Relaxed surfaces of La3Pd4Ge4 (Immm)

Miller indices refer to the conventional cell with roughly a = 4.2 Å, b = 4.4 Å, c = 25.1 Å. A slab's termination, or an adsorbate's site, needn't be the most stable one. Unless it was free, the lattice is the bulk crystal's, which may come from another functional.

A (114) slab (16 Ge, 12 La and 16 Pd atoms), relaxed in r2SCAN+rVV10:
44
Lattice="6.0848 0 0 2.8081 13.9471 0 0 0 25.4212" pbc="T T F"
Ge 4.86 4.857 7.97
Ge 3.011 8.728 8.136
La 1.772 5.918 8.385
La 6.232 9.813 8.594
Pd 6.283 3.019 8.808
Pd 3.456 3.069 8.845
Pd 4.781 7.125 8.848
Pd 7.456 12.676 8.784
Ge 3.209 11.008 8.919
La 1.755 0.15 8.96
Ge 4.819 1.104 9.418
Ge 1.831 3.499 10.594
Ge 6.417 7.492 10.727
Pd 4.858 11.555 10.76
La 4.914 4.654 11.217
Pd 0.33 1.626 11.38
Pd 3.401 1.646 11.435
La 3.344 8.629 11.374
La 7.819 12.571 11.601
Pd 1.863 5.762 11.67
Ge 6.285 9.74 11.847
Ge 4.728 13.69 12.084
Ge 4.985 2.276 13.337
Ge 3.428 6.226 13.574
La 1.894 3.395 13.82
Pd 7.85 10.204 13.751
Pd 0.49 0.393 14.042
Pd 3.505 0.373 13.987
La 6.369 7.337 14.048
La 4.799 11.312 14.204
Pd 4.855 4.411 14.661
Ge 3.297 8.474 14.695
Ge 7.882 12.467 14.827
Ge 2.086 0.915 16.004
La 5.15 1.869 16.462
Ge 6.504 4.957 16.502
Pd 2.257 3.29 16.637
Pd 4.932 8.841 16.573
Pd 3.43 12.947 16.613
Pd 6.257 12.897 16.576
La 3.481 6.153 16.827
La 7.941 10.048 17.036
Ge 6.702 7.238 17.285
Ge 4.853 11.109 17.451

A (114) slab with Ge4La3Pd2 beyond the crystal's formula (32 Ge, 24 La and 30 Pd atoms), relaxed in r2SCAN+rVV10:
86
Lattice="12.1697 0 0 2.8081 13.9471 0 0 0 25.4212" pbc="T T F"
Ge 4.866 4.837 7.983
Ge 10.961 4.87 7.976
Ge 3.033 8.744 8.148
Ge 9.126 8.779 8.144
La 1.791 5.916 8.404
La 7.876 5.952 8.393
La 12.321 9.833 8.605
La 6.273 9.808 8.66
Pd 6.293 3.002 8.797
Pd 12.39 3.027 8.815
Pd 9.56 3.072 8.828
Pd 4.791 7.119 8.836
Pd 10.879 7.144 8.837
Pd 13.557 12.673 8.801
Pd 3.478 3.024 8.853
Ge 3.272 11.047 8.883
La 1.742 0.192 9.02
La 7.867 0.16 8.961
Ge 9.163 11.035 9.067
Ge 10.919 1.11 9.415
Ge 4.867 1.065 9.452
Ge 1.854 3.492 10.614
Ge 7.927 3.512 10.562
Ge 12.506 7.499 10.726
Ge 6.387 7.478 10.753
Pd 4.779 11.533 10.85
Pd 10.956 11.56 10.754
La 4.921 4.652 11.214
La 11.013 4.655 11.214
Pd 3.405 1.632 11.427
Pd 6.475 1.634 11.39
Pd 9.491 1.648 11.427
Pd 12.488 1.638 11.396
La 3.342 8.607 11.38
La 9.428 8.631 11.378
La 7.809 12.587 11.537
La 13.891 12.581 11.619
Pd 1.863 5.756 11.666
Pd 7.953 5.76 11.665
Ge 6.316 9.761 11.828
Ge 12.364 9.746 11.858
Ge 4.725 13.698 12.113
Ge 10.817 13.678 12.073
Ge 4.988 2.268 13.308
Ge 11.065 2.288 13.348
Ge 3.397 6.205 13.593
Ge 9.519 6.22 13.564
La 7.991 3.384 13.802
Pd 7.85 10.21 13.756
Pd 13.93 10.206 13.756
La 1.904 3.379 13.885
Pd 0.43 0.385 14.031
Pd 3.5 0.387 13.994
Pd 6.587 0.381 14.025
Pd 9.583 0.371 13.994
La 12.455 7.335 14.043
La 6.371 7.358 14.041
La 4.792 11.313 14.207
La 10.869 11.311 14.207
Pd 4.934 4.433 14.572
Pd 10.927 4.406 14.668
Ge 3.326 8.488 14.668
Ge 9.377 8.467 14.695
Ge 7.86 12.474 14.807
Ge 13.956 12.454 14.859
Ge 8.156 0.909 16.006
Ge 2.038 0.954 15.969
La 5.163 1.827 16.401
Ge 12.72 4.931 16.354
La 11.208 1.859 16.46
Ge 6.441 4.918 16.538
Pd 8.325 3.293 16.62
Pd 4.922 8.847 16.585
Pd 11.004 8.822 16.585
Pd 6.235 12.942 16.569
Pd 9.493 12.939 16.606
Pd 12.322 12.894 16.593
Pd 3.42 12.964 16.624
La 9.562 6.133 16.816
La 3.44 6.158 16.761
La 7.922 10.05 17.017
La 14.007 10.014 17.028
Ge 6.68 7.222 17.274
Ge 12.757 7.187 17.278
Ge 4.847 11.129 17.438
Ge 10.922 11.096 17.445

A (114) slab with Ge2La3Pd6 beyond the crystal's formula (30 Ge, 24 La and 34 Pd atoms), relaxed in r2SCAN+rVV10:
88
Lattice="12.1697 0 0 2.8081 13.9471 0 0 0 25.4212" pbc="T T F"
Ge 10.91 4.763 7.879
Ge 4.891 4.872 7.971
Ge 3.028 8.712 8.141
Pd 9.209 8.837 8.252
La 1.758 5.924 8.402
La 7.892 5.892 8.456
La 6.301 9.828 8.625
La 12.324 9.799 8.637
Pd 6.337 3.035 8.796
Pd 9.497 3.016 8.821
Pd 12.327 2.995 8.794
Pd 3.519 3.074 8.849
Pd 4.836 7.146 8.812
Pd 7.36 12.678 8.839
Pd 13.574 12.655 8.755
La 7.87 0.17 8.918
Pd 10.931 6.95 8.913
Ge 3.24 10.991 8.915
Ge 9.333 11.186 8.883
La 1.751 0.173 8.953
Ge 4.869 1.109 9.432
Ge 10.895 1.073 9.432
Ge 1.833 3.495 10.542
Ge 7.931 3.498 10.622
Pd 4.885 11.572 10.737
Ge 6.324 7.454 10.793
Ge 12.522 7.494 10.775
Pd 10.899 11.528 10.803
La 4.894 4.644 11.231
La 11.014 4.645 11.208
La 9.408 8.631 11.277
Pd 0.33 1.63 11.368
Pd 6.437 1.641 11.403
Pd 9.492 1.648 11.44
Pd 3.395 1.652 11.429
La 3.349 8.624 11.386
Pd 7.974 5.785 11.623
La 13.893 12.538 11.583
La 7.823 12.592 11.648
Pd 1.86 5.74 11.68
Ge 6.312 9.757 11.822
Ge 12.36 9.726 11.881
Ge 4.717 13.692 12.077
Ge 10.822 13.693 12.079
Ge 4.996 2.273 13.344
Ge 11.061 2.272 13.343
Ge 9.523 6.24 13.54
Ge 3.401 6.209 13.599
Pd 7.853 10.226 13.741
La 1.891 3.374 13.773
La 7.99 3.428 13.838
Pd 13.909 10.181 13.798
Pd 0.468 0.378 14.019
Pd 3.51 0.366 13.992
Pd 9.582 0.371 13.982
La 6.364 7.342 14.035
Pd 6.575 0.389 14.053
La 12.475 7.335 14.144
La 4.819 11.322 14.19
La 10.869 11.321 14.213
Pd 10.983 4.438 14.618
Ge 3.389 8.512 14.628
Ge 9.361 8.472 14.646
Pd 4.828 4.394 14.684
Ge 13.952 12.468 14.8
Ge 7.88 12.471 14.879
Ge 2.036 0.91 15.989
Ge 8.179 0.946 15.989
La 5.154 1.846 16.468
La 11.204 1.849 16.503
Ge 12.549 4.779 16.538
Ge 6.474 4.975 16.507
Pd 10.952 9.015 16.508
Pd 2.353 3.288 16.582
Pd 4.877 8.82 16.609
Pd 3.376 12.931 16.625
Pd 6.195 12.892 16.573
Pd 12.386 12.949 16.6
Pd 9.556 12.971 16.627
Pd 8.309 3.311 16.667
La 3.412 6.138 16.796
La 9.559 6.166 16.785
La 7.956 10.042 17.02
La 13.99 10.074 16.966
Pd 12.674 7.129 17.169
Ge 6.685 7.254 17.28
Ge 4.822 11.094 17.45
Ge 10.972 11.203 17.542

A (114) slab with Ge6La3Pd2 beyond the crystal's formula (18 Ge, 12 La and 14 Pd atoms), relaxed in r2SCAN+rVV10:
44
Lattice="6.0848 0 0 2.8081 13.9471 0 0 0 25.4212" pbc="T T F"
Ge 4.83 4.782 7.903
Ge 3.019 8.754 8.159
Ge 3.042 3.073 8.35
La 1.759 5.944 8.357
Pd 6.523 3.043 8.72
La 6.233 9.885 8.653
Pd 7.658 12.903 8.65
Pd 4.719 7.065 8.88
La 1.75 0.144 8.95
Ge 3.189 11.032 8.954
Ge 4.715 1.375 9.269
Ge 1.922 3.554 10.684
Ge 6.385 7.521 10.715
Pd 4.779 11.551 10.853
La 4.892 4.635 11.129
Pd 6.42 1.707 11.3
Pd 3.456 1.653 11.43
La 3.326 8.644 11.388
La 7.772 12.713 11.517
Pd 1.848 5.82 11.65
Ge 6.309 9.789 11.852
Ge 4.705 13.748 12.095
Ge 5.008 2.218 13.326
Ge 3.404 6.177 13.569
Pd 7.866 10.146 13.771
La 1.941 3.253 13.904
Pd 3.449 0.366 13.991
La 6.387 7.322 14.033
Pd 0.485 0.311 14.121
La 4.821 11.331 14.292
Pd 4.935 4.415 14.569
Ge 3.329 8.444 14.706
Ge 7.792 12.412 14.737
Ge 2.19 0.644 16.152
La 5.155 1.875 16.471
Ge 6.524 4.934 16.467
Pd 4.994 8.901 16.542
Pd 3.19 12.923 16.701
Pd 2.055 3.063 16.771
La 3.48 6.081 16.768
La 7.954 10.022 17.064
Ge 6.671 12.893 17.071
Ge 6.694 7.212 17.262
Ge 4.883 11.184 17.519

A (114) slab with Ge4La3Pd2 beyond the crystal's formula (16 Ge, 12 La and 14 Pd atoms), relaxed in r2SCAN+rVV10:
42
Lattice="6.0848 0 0 2.8081 13.9471 0 0 0 25.4212" pbc="T T F"
Ge 4.88 4.852 7.99
Ge 3.055 8.786 8.159
La 1.802 5.941 8.41
La 6.273 9.826 8.668
Pd 3.493 3.034 8.841
Pd 6.306 3.008 8.815
Pd 4.8 7.139 8.827
La 1.757 0.203 9.024
Ge 3.132 11.07 9.029
Ge 4.87 1.062 9.441
Ge 1.862 3.504 10.594
Ge 6.395 7.486 10.749
Pd 4.799 11.534 10.842
La 4.931 4.651 11.214
Pd 0.373 1.642 11.408
Pd 3.411 1.636 11.418
La 3.341 8.609 11.383
La 7.802 12.603 11.548
Pd 1.866 5.757 11.662
Ge 6.318 9.767 11.832
Ge 4.738 13.684 12.099
Ge 4.975 2.282 13.322
Ge 3.395 6.198 13.589
Pd 7.847 10.209 13.759
La 1.912 3.363 13.874
Pd 0.447 0.377 14.013
Pd 3.494 0.383 14.003
La 6.372 7.357 14.038
La 4.782 11.314 14.207
Pd 4.914 4.432 14.579
Ge 3.319 8.48 14.672
Ge 7.851 12.462 14.828
Ge 2.035 0.957 15.98
La 5.148 1.815 16.397
Ge 6.581 4.896 16.392
Pd 4.913 8.827 16.594
Pd 6.22 12.932 16.58
Pd 3.407 12.958 16.606
La 3.44 6.14 16.753
La 7.911 10.025 17.012
Ge 6.658 7.18 17.262
Ge 4.833 11.114 17.431

A (114) slab with Ge4La4Pd2 beyond the crystal's formula (36 Ge, 28 La and 34 Pd atoms), relaxed in r2SCAN+rVV10:
98
Lattice="6.0848 0 0 -0.4687 27.8942 0 0 0 29.9241" pbc="T T F"
Pd 1.556 2.889 8.167
La 0.203 0.198 8.474
Ge 3.173 1.046 8.678
La 4.509 4.02 8.665
Ge 1.41 5.186 9.001
Ge 1.327 21.58 10.132
Ge 4.737 7.486 10.23
Ge 5.652 25.531 10.269
Ge 2.811 11.353 10.371
La 1.599 8.522 10.594
La 4.322 22.669 10.613
Pd 4.637 1.635 10.663
Pd 3.08 5.766 10.712
La -0.061 12.447 10.84
Pd 1.215 15.364 10.883
Pd -0.064 19.744 10.928
Pd 2.766 19.715 10.902
La 2.729 26.623 10.922
Pd 1.261 23.849 11.036
Pd 0.091 5.598 11.055
Pd 4.583 9.76 11.082
Ge 2.985 13.637 11.132
La 4.356 16.739 11.092
La 1.597 2.715 11.286
Ge 1.327 17.765 11.448
Ge -0.324 27.74 11.515
Ge 4.571 3.871 11.831
Ge 4.397 20.145 12.701
Ge 1.725 6.141 12.882
Ge 0.088 10.105 12.994
Pd 4.59 14.176 12.993
Ge 2.817 24.133 13.001
La 1.378 21.274 13.337
Pd 1.747 0.238 13.381
Pd 2.909 18.239 13.445
La 4.682 7.265 13.472
Pd -0.124 18.259 13.451
La 3.111 11.275 13.62
La -0.199 25.24 13.583
La 1.464 15.254 13.73
Pd 0.147 4.356 13.751
Pd 4.4 22.387 13.82
Pd 3.196 4.282 13.867
Pd 1.651 8.419 13.932
La 4.762 1.376 13.97
Ge -0.013 12.403 14.069
Ge 4.471 16.367 14.214
Ge 2.847 26.366 14.17
Ge 1.686 2.45 14.525
Ge 1.473 18.817 15.399
Ge 4.773 4.901 15.711
Ge -0.156 22.795 15.754
Ge 3.173 8.864 15.856
Pd 1.509 12.848 15.992
La 4.483 19.892 15.954
Pd -0.036 16.985 16.057
Pd 4.376 26.774 16.104
La 1.695 6.014 16.194
Pd 3.013 16.911 16.173
La 0.048 9.992 16.304
La 2.89 23.922 16.341
Pd 0.25 3.028 16.48
Pd 3.284 3.008 16.473
La 4.562 14.003 16.452
Pd 1.413 21.029 16.543
La 1.313 27.887 16.587
Pd 4.655 7.091 16.931
Ge 3.072 11.163 16.93
Ge -0.126 25.028 16.923
Ge 1.435 15.127 17.042
Ge 4.847 1.123 17.223
Ge 4.674 17.397 18.093
Ge 3.015 21.422 18.409
Ge 1.833 3.502 18.476
La 1.563 18.552 18.638
La 4.889 4.529 18.832
Ge 0.174 7.63 18.792
Pd 4.661 11.508 18.842
Pd 3.068 15.669 18.869
Pd 1.43 25.312 18.888
Pd 3.224 1.523 18.997
Pd 0.394 1.552 19.022
Pd 1.945 5.904 19.041
La -0.039 22.539 19.002
La 3.221 8.82 19.084
Pd 0.079 15.501 19.212
La 1.561 12.745 19.33
Pd 4.608 19.632 19.261
La 4.454 26.493 19.311
Ge 0.349 9.915 19.554
Ge 4.507 13.782 19.694
Ge 3.124 23.63 19.655
Ge 1.364 27.582 19.792
Ge 1.75 16.082 20.923
Ge -0.014 20.221 21.246
La 4.736 17.248 21.26
La 2.956 21.07 21.45
Pd 1.603 18.378 21.757
